Relaxed surfaces of PbHgPd2 (Fm-3m)

Miller indices refer to the conventional cell with roughly a = 6.7 Å. A slab's termination, or an adsorbate's site, needn't be the most stable one. Unless it was free, the lattice is the bulk crystal's, which may come from another functional.

A (110) slab (7 Hg, 7 Pb and 14 Pd atoms), relaxed in r2SCAN:
28
Lattice="4.7384 0 0 0 6.7012 0 0 0 28.6353" pbc="T T F"
Pb 0 0 6.975
Hg 0 3.351 7.123
Pd 2.369 1.625 7.399
Pd 2.369 5.076 7.399
Pd 0 1.56 9.539
Pd 0 5.141 9.539
Hg 2.369 0 9.644
Pb 2.369 3.351 9.571
Hg 0 3.351 11.867
Pb 0 0 11.971
Pd 2.369 1.696 11.969
Pd 2.369 5.005 11.969
Hg 2.369 0 14.318
Pd 0 1.737 14.318
Pb 2.369 3.351 14.318
Pd 0 4.964 14.318
Pb 0 0 16.664
Pd 2.369 1.696 16.667
Pd 2.369 5.005 16.667
Hg 0 3.351 16.769
Hg 2.369 0 18.991
Pd 0 1.56 19.096
Pb 2.369 3.351 19.065
Pd 0 5.141 19.096
Pd 2.369 1.625 21.236
Pd 2.369 5.076 21.236
Hg 0 3.351 21.512
Pb 0 0 21.66

A (331) slab (7 Hg, 7 Pb and 14 Pd atoms), relaxed in r2SCAN with the first 10 atoms held:
28
Lattice="4.7384 0 0 2.3692 10.3272 0 0 0 24.7971" pbc="T T F"
Hg 2.369 0.544 10.669
Pd 2.369 9.24 11.053
Pb 4.738 7.61 11.438
Pd 2.369 5.979 11.822
Hg 4.738 4.348 12.206
Pd 2.369 2.718 12.591
Pb 4.738 1.087 12.975
Pd 4.738 9.784 13.359
Hg 2.369 8.153 13.744
Pd 4.738 6.522 14.128
Hg 4.738 3.354 7.517
Pd 2.369 4.744 7.6
Pb 4.738 0.056 8.136
Pd 2.369 1.751 8.188
Hg 2.369 7.211 8.788
Pd 4.738 8.81 8.88
Pd 4.738 5.667 9.376
Pb 2.369 3.83 10.034
Pd 4.738 2.101 10.293
Pb 2.369 4.863 14.474
Pd 4.738 3.164 14.869
Hg 2.369 1.484 15.449
Pd 2.369 10.21 15.671
Pd 2.369 6.986 16.256
Pb 4.738 8.651 16.278
Pd 2.369 3.829 16.959
Hg 4.738 5.427 16.953
Pb 4.738 2.208 17.567

A (211) slab (8 Hg, 8 Pb and 16 Pd atoms), relaxed in r2SCAN:
32
Lattice="4.7384 0 0 0 11.6068 0 0 0 23.9951" pbc="T T F"
Pb 2.369 3.571 7.1
Hg 2.369 9.366 7.221
Pd 2.369 0.792 7.635
Pd 2.369 6.613 7.576
Hg 0 5.428 8.221
Pb 0 11.279 8.42
Pd 0 2.539 8.526
Pd 0 8.243 8.611
Pd 2.369 4.773 9.843
Hg 2.369 1.924 10.082
Pb 2.369 7.675 10.056
Pd 2.369 10.693 10.139
Pb 0 3.81 11.151
Pd 0 0.846 11.276
Pd 0 6.676 11.31
Hg 0 9.639 11.269
Pd 2.369 3.023 12.719
Hg 2.369 5.837 12.726
Pd 2.369 8.8 12.685
Pb 2.369 0.059 12.844
Hg 0 1.944 13.913
Pd 0 4.783 13.856
Pb 0 7.801 13.939
Pd 0 10.703 14.152
Pd 2.369 7.233 15.384
Pd 2.369 1.329 15.469
Pb 2.369 4.197 15.575
Hg 2.369 10.048 15.774
Pd 0 3.077 16.36
Pd 0 8.863 16.419
Hg 0 6.11 16.774
Pb 0 0.298 16.896

A (111) slab (8 Hg, 8 Pb and 16 Pd atoms), relaxed in r2SCAN with the first 14 atoms held:
32
Lattice="4.7384 0 0 0 8.2072 0 0 0 29.8957" pbc="T T F"
Pb 0 2.736 12.046
Pb 2.369 6.839 12.046
Pd 2.369 1.368 13.013
Pd 0 5.471 13.013
Hg 0 0 13.981
Hg 2.369 4.104 13.981
Pd 0 2.736 14.948
Pd 2.369 6.839 14.948
Pb 2.369 1.368 15.915
Pb 0 5.471 15.915
Pd 0 0 16.882
Pd 2.369 4.104 16.882
Hg 0 2.736 17.85
Hg 2.369 6.839 17.85
Pd 0 5.402 7.683
Pb 2.369 4.032 8.047
Pb 0 8.148 8.078
Pd 2.369 6.72 9.126
Pd 0 2.738 9.158
Hg 2.369 1.294 9.891
Hg 0 5.476 10.3
Pd 0 0.097 10.994
Pd 2.369 3.954 11.025
Pd 2.369 1.299 18.831
Pd 0 5.547 18.758
Pb 2.369 4.129 19.634
Pb 0 0.012 20.006
Pd 0 2.842 20.699
Pd 2.369 6.801 20.779
Hg 2.369 1.425 21.828
Hg 0 5.514 21.94
Pd 2.369 4.153 22.232
